Relaxed crystal structures

IrVO5 (C2/c), relaxed in r2SCAN:
{"group": "C2/c", "cell": {"a": 7.638, "b": 7.629, "c": 7.215, "beta": 119.3}, "sites": [["Ir", "4a", 0, 0, 0], ["V", "4e", 0, 0.3844, 0.25], ["O", "4e", 0, 0.9532, 0.25], ["O", "8f", 0.0164, 0.2506, 0.447], ["O", "8f", 0.2064, 0.4807, 0.8438]]}

IrVO5 (C2/c), relaxed in r2SCANh:
{"group": "C2/c", "cell": {"a": 7.608, "b": 7.647, "c": 7.19, "beta": 119.24}, "sites": [["Ir", "4a", 0, 0, 0], ["V", "4e", 0, 0.3825, 0.25], ["O", "4e", 0, 0.9519, 0.25], ["O", "8f", 0.0148, 0.2491, 0.4453], ["O", "8f", 0.206, 0.4837, 0.8442]]}

Ba5Cr5O14 (P-3m1), relaxed in r2SCAN:
{"group": "P-3m1", "cell": {"a": 5.732, "c": 11.972}, "sites": [["Ba", "1a", 0, 0, 0], ["Ba", "2d", "1/3", "2/3", 0.2326], ["Ba", "2d", "1/3", "2/3", 0.5738], ["Cr", "1b", 0, 0, 0.5], ["Cr", "2c", 0, 0, 0.2919], ["Cr", "2d", "1/3", "2/3", 0.865], ["O", "2d", "1/3", "2/3", 0.0053], ["O", "6i", 0.1511, 0.8489, 0.3953], ["O", "6i", 0.1676, 0.8324, 0.8101]]}

Ba3CoO5 (I4/mcm), relaxed in r2SCAN:
{"group": "I4/mcm", "cell": {"a": 7.284, "c": 11.648}, "sites": [["Ba", "4a", 0, 0, 0.25], ["Ba", "8h", 0.1762, 0.6762, 0], ["Co", "4b", 0, 0.5, 0.25], ["O", "4c", 0, 0, 0], ["O", "16l", 0.1382, 0.6382, 0.3435]]}

Ba3CoO5 (P4/ncc), relaxed in r2SCAN:
{"group": "P4/ncc", "origin": 2, "cell": {"a": 7.286, "c": 11.692}, "sites": [["Ba", "4c", 0.25, 0.25, 0.5025], ["Ba", "8f", 0.9269, 0.0731, 0.25], ["Co", "4b", 0.75, 0.25, 0], ["O", "4c", 0.25, 0.25, 0.7303], ["O", "16g", 0.3995, 0.8752, 0.5936]]}

Ba3CrO6 (Cmc21), relaxed in r2SCAN:
{"group": "Cmc2_1", "cell": {"a": 10.087, "b": 12.746, "c": 6.286}, "sites": [["Ba", "4a", 0, 0.0963, 0], ["Ba", "8b", 0.2059, 0.4017, 0.0164], ["Cr", "4a", 0, 0.314, 0.5664], ["O", "4a", 0, 0.3043, 0.3055], ["O", "4a", 0, 0.4381, 0.6456], ["O", "8b", 0.1315, 0.2575, 0.6707], ["O", "8b", 0.1624, 0.005, 0.2602]]}
